Relaxed structures from a DFT study of these cases:
- rutile TiO2 with 1 Ba for Ti and 1 O vacancy in 12 formula units; lowest arrangement found, stress-free
- anatase TiO2 with 1 Ba for Ti and 1 O vacancy in 12 formula units; lowest arrangement found, stress-free
- α-PbO2-type TiO2 with 1 Ba for Ti and 1 O vacancy in 12 formula units; lowest arrangement found, stress-free

They can include metastable forms, forms that only their symmetry keeps from distorting, and reference structures, such as a clean host or a free molecule. Many lattices were held, and may come from another functional. Learned potentials proposed many of the starting structures, and made any amorphous part.

A crystal, started in the rutile structure (BaTi11O23), loosely relaxed in PBEsol with the lattice free:
{"group": "Pm", "cell": {"a": 6.822, "b": 6.464, "c": 8.838, "beta": 91.37}, "sites": [["Ba", "1a", 0.6627, 0, 0.2376], ["O", "1a", 0.2854, 0, 0.6743], ["O", "1a", 0.3023, 0, 0.9863], ["O", "1a", 0.3296, 0, 0.3465], ["O", "1a", 0.6896, 0, 0.6626], ["O", "1a", 0.7284, 0, 0.971], ["O", "1b", 0.1903, 0.5, 0.9871], ["O", "1b", 0.1915, 0.5, 0.327], ["O", "1b", 0.1943, 0.5, 0.6502], ["O", "1b", 0.8105, 0.5, 0.3177], ["O", "1b", 0.8123, 0.5, 0.6539], ["O", "1b", 0.8138, 0.5, 0.991], ["O", "2c", 0.0011, 0.1961, 0.8173], ["O", "2c", 0.0104, 0.1911, 0.162], ["O", "2c", 0.4874, 0.3142, 0.1592], ["O", "2c", 0.4985, 0.3047, 0.8232], ["O", "2c", 0.5026, 0.2979, 0.4932], ["O", "2c", 0.9886, 0.1901, 0.481], ["Ti", "1a", 0.0372, 0, 0.9846], ["Ti", "1a", 0.0804, 0, 0.3271], ["Ti", "1a", 0.4603, 0, 0.5401], ["Ti", "1a", 0.5121, 0, 0.8594], ["Ti", "1a", 0.9631, 0, 0.6561], ["Ti", "1b", 0.4629, 0.5, 0.321], ["Ti", "1b", 0.4656, 0.5, 0.9985], ["Ti", "1b", 0.473, 0.5, 0.6616], ["Ti", "1b", 0.9844, 0.5, 0.8302], ["Ti", "1b", 0.9849, 0.5, 0.4974], ["Ti", "1b", 0.9862, 0.5, 0.1629]]}

A crystal, started in the rutile structure (1 Ba, 23 O and 11 Ti atoms), relaxed in PBEsol with the lattice free:
35
Lattice="4.8587 4.7574 -0.0654 4.6204 -4.5238 0.0126 0.0514 0.0744 -8.8427" pbc="T T T"
Ti 0.092 0.075 -8.802
Ti 2.467 2.321 -7.594
O 8.679 1.108 -7.451
O 5.599 3.784 -7.499
O 5.7 -0.763 -7.443
O 4.019 1.058 -7.449
Ba 3.022 -1.368 -6.741
O 1.623 1.361 -6.06
O 7.962 -1.233 -5.96
Ti 5.216 0.437 -5.997
Ti 4.667 4.57 -6.032
O 6.466 1.588 -5.826
O 5.597 -0.879 -4.613
O 3.893 0.889 -4.638
Ti 2.379 2.216 -4.629
O 5.831 3.794 -4.571
O 3.779 -3.608 -4.453
Ti 7.023 2.252 -4.126
Ti 4.607 -0.112 -3.069
O 1.569 1.38 -3.082
O 3.399 3.248 -3.115
O 3.242 -1.389 -3
Ti 0.168 0.037 -2.961
O 6.188 1.395 -2.917
O 5.654 -0.867 -1.656
Ti 2.614 2.461 -1.714
O 3.779 -3.674 -1.561
O 3.902 0.962 -1.644
O 5.793 3.808 -1.623
Ti 2.392 -2.275 -1.239
O 3.412 -1.233 -0.259
Ti 4.941 0.199 -0.178
O 6.259 1.444 -0.171
O 3.319 3.233 -0.146
O 1.508 1.306 -0.026

A crystal, started in the rutile structure (1 Ba, 23 O and 11 Ti atoms), relaxed in r2SCAN+rVV10 with the lattice free:
35
Lattice="4.8434 4.7489 -0.0648 4.6141 -4.5243 0.0111 0.0519 0.0721 -8.8738" pbc="T T T"
Ti 0.084 0.048 -8.837
Ti 2.453 2.316 -7.623
O 5.697 -0.761 -7.474
O 4.012 1.06 -7.478
O 8.65 1.079 -7.485
O 5.588 3.771 -7.522
Ba 3.036 -1.383 -6.75
O 1.605 1.356 -6.082
Ti 4.66 4.565 -6.059
Ti 5.2 0.434 -6.023
O 3.333 3.283 -5.991
O 6.447 1.576 -5.84
O 3.879 0.885 -4.653
O 5.578 -0.886 -4.633
Ti 2.371 2.21 -4.647
O 5.817 3.781 -4.581
O 3.777 -3.604 -4.472
Ti 7.005 2.244 -4.138
Ti 4.604 -0.115 -3.079
O 1.561 1.376 -3.095
O 3.387 3.248 -3.125
O 3.237 -1.39 -3.005
Ti 0.155 0.03 -2.973
O 6.172 1.383 -2.933
O 5.644 -0.87 -1.659
O 3.893 0.962 -1.652
Ti 2.6 2.453 -1.721
O 3.775 -3.673 -1.565
O 5.774 3.795 -1.627
Ti 2.398 -2.268 -1.242
O 3.406 -1.231 -0.253
Ti 4.931 0.207 -0.181
O 6.249 1.443 -0.165
O 3.315 3.23 -0.153
O 1.506 1.306 -0.03

A crystal, started in the rutile structure (1 Ba, 23 O and 11 Ti atoms), relaxed in LDA with the lattice free:
35
Lattice="4.8003 4.6598 -0.0692 4.601 -4.4679 0.0168 0.0505 0.0813 -8.7772" pbc="T T T"
Ti 0.085 0.082 -8.76
Ti 2.458 2.291 -7.528
O 5.5 3.687 -7.457
O 5.642 -0.791 -7.388
O 4.001 1.055 -7.392
O 3.833 -3.547 -7.334
Ba 2.957 -1.305 -6.688
Ti 9.223 0.063 -5.995
Ti 5.179 0.398 -5.957
O 1.609 1.294 -6.021
O 7.883 -1.217 -5.916
O 6.449 1.51 -5.788
O 5.549 -0.902 -4.572
O 3.871 0.873 -4.609
Ti 2.352 2.169 -4.583
O 5.76 3.693 -4.549
O 3.774 -3.543 -4.405
Ti 6.962 2.199 -4.098
Ti 4.587 -0.105 -3.05
O 1.556 1.331 -3.058
O 3.359 3.191 -3.099
O 3.213 -1.358 -2.965
Ti 0.119 -0.014 -2.953
O 6.137 1.336 -2.886
Ti 2.556 2.381 -1.688
O 5.61 -0.886 -1.642
O 3.886 0.954 -1.623
O 5.715 3.706 -1.608
O 3.759 -3.623 -1.549
Ti 2.375 -2.25 -1.227
O 3.39 -1.199 -0.251
Ti 4.896 0.16 -0.172
O 7.871 -1.273 -0.13
O 1.518 1.273 -0.057
O 6.227 1.393 -0.143

A crystal, started in the columbite structure (1 Ba, 23 O and 11 Ti atoms), loosely relaxed in PBEsol with the lattice free:
35
Lattice="4.5617 -0.0468 -4.9823 4.5706 5.5321 0.0606 4.5278 -5.4425 4.8985" pbc="T T T"
Ti 4.633 0.994 -3.761
Ti 6.847 3.677 -3.708
O 5.63 -0.66 -2.917
O 5.9 2.102 -2.879
O 3.551 0.7 -2.085
O 7.943 3.444 -2.086
O 8.209 0.648 -2.025
Ti 8.929 -1.152 -1.431
Ti 4.493 -0.873 -1.246
Ti 6.908 1.824 -1.218
Ba 10.785 1.362 -0.87
O 10.349 -1.943 -0.465
O 5.611 0.75 -0.452
O 5.891 3.466 -0.46
O 1.046 0.73 -0.427
O 5.808 -1.803 -0.308
O 8.2 -0.514 0.317
O 12.605 -0.518 0.347
O 8.003 2.118 0.334
O 3.483 -0.615 0.35
O 3.294 2.156 0.388
O 8.013 -3.182 0.578
Ti 2.182 -1.79 1.215
Ti 6.928 -1.651 1.17
Ti 4.542 0.976 1.168
Ti 8.975 1.009 1.509
O 5.694 2.205 1.783
O 5.803 -3.345 1.989
O 10.181 -0.537 1.978
O 5.595 -0.581 2.138
O 3.272 -2.205 2.748
O 7.879 -1.986 2.922
O 8.088 0.598 2.895
Ti 6.851 -3.597 3.629
Ti 9.114 -0.89 3.747

A crystal, started in the columbite structure (1 Ba, 23 O and 11 Ti atoms), loosely relaxed in PBEsol with the lattice free:
35
Lattice="4.5677 0.0813 -4.9882 4.5873 5.5122 -0.0728 4.5649 -5.5587 5.0766" pbc="T T T"
Ti 4.711 1.049 -3.738
O 5.693 -0.496 -3.059
O 5.937 2.227 -2.877
O 10.339 2.226 -2.783
O 3.55 0.854 -2.213
O 7.892 -2.022 -1.981
O 8.107 0.849 -1.961
Ba 4.06 -1.512 -1.486
Ti 9.054 -0.756 -1.288
Ti 6.591 1.669 -1.113
Ti 11.462 1.854 -1.135
O 10.308 -2.048 -0.485
O 1.108 0.682 -0.459
O 5.97 3.414 -0.518
O 5.522 0.578 -0.298
O 10.24 0.654 -0.324
O 5.986 -2.207 -0.187
O 12.725 -0.656 0.431
O 7.887 2.075 0.383
O 8.009 -3.406 0.485
O 8.138 -0.617 0.461
O 3.302 2.176 0.455
O 3.443 -0.602 0.753
Ti 11.276 -1.748 0.949
Ti 4.417 0.842 1.241
Ti 6.891 -1.779 1.309
Ti 9.126 0.974 1.268
Ti 2.219 -1.897 1.419
O 10.293 -0.7 2.135
O 5.824 -3.415 2.161
O 5.625 -0.635 2.179
O 8.183 0.628 2.914
O 7.941 -2.084 3.002
Ti 6.863 -3.745 3.704
Ti 9.174 -0.938 3.745

A crystal, started in the columbite structure (1 Ba, 23 O and 11 Ti atoms), loosely relaxed in PBEsol with the lattice free:
35
Lattice="4.6681 0.4309 -4.7504 5.0721 6.1944 -0.1097 4.4323 -5.7652 5.0155" pbc="T T T"
Ti 7.003 4.136 -3.255
O 5.919 -0.423 -2.898
O 6.182 2.691 -2.479
O 8.57 4.686 -2.518
O 3.704 1.106 -2.106
O 8.427 1.282 -1.926
Ti 4.785 -0.58 -1.476
Ti 9.457 -0.407 -1.185
Ti 11.518 2.522 -1.145
Ti 7.225 2.078 -0.743
O 5.834 -1.839 -0.499
O 6.752 3.876 -0.468
O 5.821 0.919 -0.397
O 10.63 1.214 -0.259
O 10.714 -1.551 -0.147
O 0.98 1.131 -0.052
O 3.68 -0.386 0.25
O 7.688 -3.147 0.379
O 8.302 -0.084 0.359
O 3.537 2.422 0.369
O 8.477 2.637 0.551
Ti 7.094 -1.348 0.948
Ti 2.728 -1.686 1.074
Ti 4.732 1.221 1.193
Ti 9.599 1.395 1.533
Ti 8.927 -3.516 1.756
O 5.839 -0.474 1.989
O 5.936 2.312 1.96
O 10.424 -0.201 2.153
O 5.684 -3.623 2.375
O 8.109 -1.994 2.431
O 3.628 -1.897 2.76
O 8.266 1.233 2.827
Ti 6.582 -3.768 3.98
Ba 9.003 -0.67 4.458

A crystal, started in the columbite structure (1 Ba, 23 O and 11 Ti atoms), relaxed in PBEsol with the lattice free:
35
Lattice="4.776 -0.1542 -4.8647 4.5646 5.361 -0.0225 4.9952 -5.7365 4.8954" pbc="T T T"
O 9.026 4.618 -4.774
Ti 4.776 0.787 -3.719
O 6.042 -0.902 -2.717
O 5.704 2.033 -2.393
O 3.731 0.178 -2.15
O 8.368 0.362 -2.091
O 8.307 2.926 -1.898
O 8.306 -2.438 -1.818
Ti 4.904 -1.252 -1.158
Ti 9.249 -0.927 -1.239
Ti 7.131 1.645 -1.155
Ti 4.783 3.651 -1.237
Ti 11.808 1.324 -1.079
O 6 0.294 -0.289
O 6.176 -2.405 -0.246
O 10.554 0.126 -0.234
O 6.252 3.083 -0.211
O 3.849 1.911 0.024
O 8.378 -3.946 0.538
O 3.816 -0.838 0.458
O 8.212 1.686 0.517
O 8.549 -1.13 0.589
Ba 11.857 -2.061 0.857
Ti 4.796 0.821 1.037
Ti 6.991 -2.05 1.408
Ti 9.252 0.537 1.447
Ti 2.5 -1.903 1.463
O 6.116 -3.689 2.058
O 6.009 1.856 2.132
O 5.8 -0.992 2.277
O 10.568 -0.757 2.681
O 8.114 0.362 2.873
O 8.058 -2.615 2.955
Ti 7.342 -4.434 3.336
O 6.311 -4.283 4.793

A crystal, started in the columbite structure (1 Ba, 23 O and 11 Ti atoms), loosely relaxed in r2SCAN+rVV10 with the lattice free:
35
Lattice="4.7771 -0.1563 -4.8696 4.5698 5.3681 -0.0163 4.9906 -5.7297 4.8919" pbc="T T T"
O 9.025 4.616 -4.772
Ti 4.785 0.773 -3.721
O 6.044 -0.893 -2.724
O 5.705 2.028 -2.393
O 3.729 0.177 -2.153
O 8.369 0.362 -2.091
O 8.317 2.929 -1.903
O 8.313 -2.434 -1.832
Ti 4.896 -1.256 -1.163
Ti 9.248 -0.926 -1.236
Ti 7.134 1.644 -1.157
Ti 4.784 3.656 -1.229
Ti 11.815 1.337 -1.076
O 6.011 0.297 -0.281
O 6.177 -2.401 -0.248
O 10.55 0.146 -0.238
O 6.262 3.092 -0.216
O 1.325 1.439 -0.098
O 3.864 1.919 0.033
O 8.379 -3.942 0.536
O 3.813 -0.83 0.453
O 8.22 1.702 0.518
O 8.548 -1.118 0.591
Ba 11.836 -2.049 0.832
Ti 4.803 0.829 1.044
Ti 6.987 -2.04 1.408
Ti 2.497 -1.897 1.454
Ti 9.251 0.553 1.454
O 6.105 -3.678 2.064
O 6.012 1.875 2.138
O 5.803 -0.974 2.278
O 10.563 -0.746 2.679
O 8.116 0.37 2.881
O 8.056 -2.607 2.952
Ti 7.334 -4.434 3.33

A crystal, started in the columbite structure (1 Ba, 23 O and 11 Ti atoms), loosely relaxed in LDA with the lattice free:
35
Lattice="4.7423 -0.1402 -4.8277 4.5412 5.2994 -0.0272 4.9348 -5.6456 4.8471" pbc="T T T"
O 8.968 4.581 -4.749
Ti 4.756 0.778 -3.675
O 5.99 -0.85 -2.716
O 5.648 2.032 -2.367
O 3.704 0.176 -2.131
O 8.296 0.371 -2.093
O 8.247 2.895 -1.903
O 8.246 -2.4 -1.807
Ti 4.866 -1.222 -1.171
Ti 9.187 -0.899 -1.241
Ti 4.745 3.6 -1.241
Ti 11.722 1.333 -1.067
Ti 7.085 1.633 -1.139
O 6.125 -2.367 -0.264
O 5.962 0.291 -0.289
O 10.466 0.15 -0.229
O 6.203 3.063 -0.213
O 3.824 1.894 -0.003
O 3.781 -0.82 0.438
O 8.28 -3.863 0.544
O 8.139 1.699 0.514
O 8.49 -1.105 0.575
Ba 11.761 -2.002 0.839
Ti 4.766 0.82 1.034
Ti 6.942 -1.995 1.375
Ti 2.494 -1.871 1.438
Ti 9.19 0.546 1.44
O 6.039 -3.602 2.035
O 5.961 1.852 2.106
O 5.74 -0.937 2.231
O 10.487 -0.695 2.652
O 8.038 0.347 2.838
O 7.966 -2.554 2.921
Ti 7.255 -4.363 3.3
O 6.237 -4.198 4.756
